Relaxed structures: Fddd InOF(101) on P213 FeSi(110)

1 cell of InOF(101) on 2 of FeSi(110), with [10-1] along [1-10]; the film is strained by +4.9% and +0.2% in the plane and −2.8% along its normal. The learned potential PET-MAD placed the film on the substrate, for up to three pairs of terminations. DFT then relaxed up to 6 Å on each side of the interface, with the rest of the substrate held and the rest of the film rigid, and the same atoms of each slab alone.

The interface (28 F, 64 Fe, 28 In, 28 O and 64 Si atoms), relaxed in r2SCAN+rVV10:
212
Lattice="0 6.2207 0 -8.7973 0 0 0 0 60.48" pbc="T T F"
Si -6.142 6.091 7.873
Si -1.744 6.091 7.873
Fe -8.331 5.555 8.448
Fe -3.933 5.555 8.448
Si -7.052 3.683 8.468
Si -2.653 3.683 8.468
Fe -4.872 3.19 9.099
Fe -0.473 3.19 9.099
Fe -7.068 1.525 9.259
Fe -2.67 1.525 9.259
Si -4.818 1.023 9.784
Si -0.42 1.023 9.784
Fe -6.097 5.338 10.007
Fe -1.699 5.338 10.007
Si -8.389 4.687 10.535
Si -3.991 4.687 10.535
Si -6.192 3.083 10.907
Si -1.794 3.083 10.907
Si -6.997 0.586 11.48
Si -2.598 0.586 11.48
Fe -8.316 2.402 11.474
Fe -3.917 2.402 11.474
Fe -4.89 0.006 12.19
Fe -0.491 0.006 12.19
Fe -7.09 4.657 12.356
Fe -2.691 4.657 12.356
Fe -6.105 2.252 13.032
Fe -1.706 2.252 13.032
Si -4.803 4.094 13.036
Si -0.405 4.094 13.036
Si -8.396 1.555 13.597
Si -3.997 1.555 13.597
Si -6.197 0 14.017
Si -1.798 0 14.017
Si -6.999 3.678 14.584
Si -2.601 3.678 14.584
Fe -8.301 5.518 14.584
Fe -3.902 5.518 14.584
Fe -4.895 3.11 15.286
Fe -0.497 3.11 15.286
Fe -7.095 1.555 15.437
Fe -2.696 1.555 15.437
Si -4.8 0.988 16.139
Si -0.401 0.988 16.139
Fe -6.101 5.368 16.139
Fe -1.703 5.368 16.139
Si -8.396 4.665 16.707
Si -3.997 4.665 16.707
Si -6.197 3.11 17.127
Si -1.798 3.11 17.127
Si -6.999 0.568 17.694
Si -2.601 0.568 17.694
Fe -8.301 2.408 17.694
Fe -3.902 2.408 17.694
Fe -4.895 0 18.397
Fe -0.497 0 18.397
Fe -7.095 4.665 18.547
Fe -2.696 4.665 18.547
Fe -6.101 2.257 19.25
Fe -1.703 2.257 19.25
Si -4.8 4.098 19.25
Si -0.401 4.098 19.25
Si -8.396 1.555 19.817
Si -3.997 1.555 19.817
Si -6.197 0 20.237
Si -1.798 0 20.237
Si -6.999 3.678 20.805
Si -2.601 3.678 20.805
Fe -8.301 5.518 20.805
Fe -3.902 5.518 20.805
Fe -4.895 3.11 21.507
Fe -0.497 3.11 21.507
Fe -7.095 1.555 21.658
Fe -2.696 1.555 21.658
Si -4.8 0.988 22.36
Si -0.401 0.988 22.36
Fe -6.101 5.368 22.36
Fe -1.703 5.368 22.36
Si -8.396 4.665 22.927
Si -3.997 4.665 22.927
Si -6.197 3.11 23.348
Si -1.798 3.11 23.348
Si -6.999 0.568 23.915
Si -2.601 0.568 23.915
Fe -8.301 2.408 23.915
Fe -3.902 2.408 23.915
Fe -4.895 0 24.617
Fe -0.497 0 24.617
Fe -7.095 4.665 24.768
Fe -2.696 4.665 24.768
Fe -6.101 2.257 25.47
Fe -1.703 2.257 25.47
Si -4.8 4.098 25.47
Si -0.401 4.098 25.47
Si -8.396 1.555 26.038
Si -3.997 1.555 26.038
Si -6.197 0 26.458
Si -1.798 0 26.458
Si -7.007 3.678 27.03
Si -2.6 3.676 27.033
Fe -8.308 5.519 27.013
Fe -3.901 5.516 27.009
Fe -4.894 3.109 27.722
Fe -0.496 3.105 27.732
Fe -7.093 1.553 27.876
Fe -2.691 1.555 27.881
Fe -6.127 5.351 28.542
Si -4.795 0.978 28.572
Si -0.386 0.97 28.598
Fe -1.704 5.359 28.572
Si -3.989 4.679 29.134
Si -8.39 4.677 29.152
Si -6.189 3.124 29.568
Si -1.775 3.102 29.592
Fe -8.274 2.427 30.121
Fe -3.889 2.434 30.141
Si -7.012 0.571 30.193
Si -2.594 0.554 30.167
Fe -4.921 6.218 30.667
Fe -0.444 6.209 30.795
Fe -2.667 4.65 30.942
Fe -7.135 4.664 30.986
Si -4.879 4.195 31.593
Fe -1.64 2.191 31.688
Fe -6.085 2.33 31.754
Si -0.534 4.194 31.884
Si -4.12 1.349 32.129
Si -8.273 1.626 32.218
F -3.589 4.57 32.846
O -2.909 1.232 33.254
O -0.78 4.639 33.581
In -5.424 2.739 34.257
In -8.013 5.862 34.332
In -1.409 2.645 34.356
F -6.247 4.707 34.468
In -2.636 5.685 34.617
F -6.803 1.226 34.967
O -1.012 0.709 35.147
O -3.127 3.689 35.117
F -4.327 0.284 35.559
F -8.593 3.204 35.667
O -5.431 2.696 36.404
O -7.707 5.676 36.488
F -2.232 5.386 37.012
In -5.909 0.673 37.097
In -0.554 0.638 37.209
F -2.045 2.236 37.235
In -3.679 3.672 37.165
In -7.169 3.786 37.237
O -7.629 1.816 37.916
O -5.395 4.959 37.88
F -4.354 1.236 38.561
F -8.773 4.345 38.56
O -1.062 0.638 39.233
O -3.255 3.748 39.231
F -6.559 0.225 39.957
In -8.1 1.783 39.978
In -2.817 1.776 39.98
F -6.568 3.337 39.961
In -5.026 4.873 39.979
In -1.511 4.896 39.991
O -1.059 2.922 40.723
O -3.277 6.032 40.721
F -4.375 2.341 41.378
F -8.752 5.452 41.379
O -7.653 1.744 42.05
O -5.46 4.855 42.051
F -2.17 1.333 42.779
In -5.91 2.892 42.809
In -0.628 2.868 42.798
F -2.161 4.441 42.776
In -7.216 5.992 42.798
In -3.701 5.999 42.796
O -5.458 0.917 43.542
O -7.675 4.028 43.539
F -8.773 0.337 44.197
F -4.354 3.448 44.198
O -1.062 2.85 44.87
O -3.255 5.961 44.868
In -5.026 0.864 45.616
In -1.511 0.887 45.627
F -6.559 2.437 45.594
In -8.1 3.995 45.615
In -2.817 3.988 45.617
F -6.568 5.549 45.597
O -3.277 2.024 46.358
O -1.059 5.134 46.36
F -8.752 1.444 47.016
F -4.375 4.553 47.015
O -5.471 0.851 47.672
O -7.651 3.984 47.699
F -2.192 0.377 48.297
In -7.189 2.009 48.387
In -3.731 1.98 48.384
F -2.123 3.532 48.481
In -5.908 5.099 48.487
In -0.616 5.136 48.455
O -7.647 0.069 49.201
O -5.484 3.126 49.292
F -8.693 2.505 49.861
F -4.558 5.783 49.959
O -3.215 1.837 50.345
O -1.06 5.059 50.552
In -1.619 3.056 51.066
In -8.223 0.288 51.245
In -4.861 2.822 51.37
In -2.881 6.164 51.353
F -6.696 1.842 51.604
F -6.986 5.023 51.814
O -3.314 4.141 51.896
O -1.131 1.203 51.975
F -4.201 1.139 52.585

The strained slab of Fddd InOF(101) alone (28 F, 28 In and 28 O atoms), relaxed in r2SCAN+rVV10:
84
Lattice="0 6.2207 0 -8.7973 0 0 0 0 33.6" pbc="T T F"
F -4.185 4.603 7.029
O -1.116 4.534 7.642
O -3.3 1.598 7.713
F -6.979 0.746 7.817
F -6.669 3.935 8.015
In -4.848 2.914 8.235
In -2.863 5.803 8.257
In -8.216 5.468 8.361
In -1.613 2.69 8.556
O -1.041 0.696 9.051
O -3.21 3.91 9.259
F -4.54 6.199 9.65
F -8.666 3.238 9.735
O -5.48 2.623 10.31
O -7.627 5.685 10.403
In -0.597 0.611 11.144
In -5.899 0.655 11.116
F -2.092 2.228 11.104
In -7.174 3.744 11.21
In -3.717 3.771 11.214
F -2.19 5.39 11.283
O -7.644 1.774 11.904
O -5.449 4.902 11.928
F -4.341 1.218 12.566
F -8.761 4.328 12.564
O -1.049 0.62 13.238
O -3.243 3.731 13.236
F -6.547 0.207 13.962
In -8.087 1.765 13.982
In -2.805 1.758 13.985
F -6.556 3.319 13.965
In -5.014 4.855 13.984
In -1.499 4.878 13.995
O -1.047 2.904 14.728
O -3.265 6.015 14.725
F -4.362 2.323 15.383
F -8.74 5.435 15.384
O -7.641 1.727 16.054
O -5.448 4.837 16.056
F -2.157 1.315 16.783
In -5.897 2.874 16.814
In -0.615 2.851 16.802
F -2.149 4.423 16.78
In -7.204 5.975 16.803
In -3.689 5.982 16.801
O -5.446 0.9 17.546
O -7.663 4.011 17.544
F -8.761 0.319 18.201
F -4.341 3.43 18.202
O -1.049 2.833 18.874
O -3.243 5.943 18.872
In -5.014 0.847 19.62
In -1.499 0.87 19.632
F -6.547 2.419 19.599
In -8.087 3.977 19.619
In -2.805 3.97 19.621
F -6.556 5.532 19.602
O -3.265 2.006 20.362
O -1.047 5.116 20.365
F -8.74 1.426 21.021
F -4.362 4.536 21.019
O -5.459 0.833 21.677
O -7.639 3.967 21.703
F -2.18 0.36 22.301
In -7.176 1.992 22.391
In -3.718 1.962 22.389
F -2.111 3.514 22.486
In -5.896 5.082 22.492
In -0.604 5.118 22.459
O -7.635 0.051 23.205
O -5.472 3.108 23.297
F -8.681 2.487 23.865
F -4.546 5.765 23.964
O -3.202 1.819 24.349
O -1.048 5.041 24.556
In -1.607 3.039 25.07
In -8.211 0.27 25.25
In -4.849 2.804 25.374
In -2.869 6.146 25.358
F -6.684 1.824 25.608
F -6.973 5.005 25.819
O -3.302 4.123 25.9
O -1.119 1.186 25.979
F -4.189 1.121 26.589
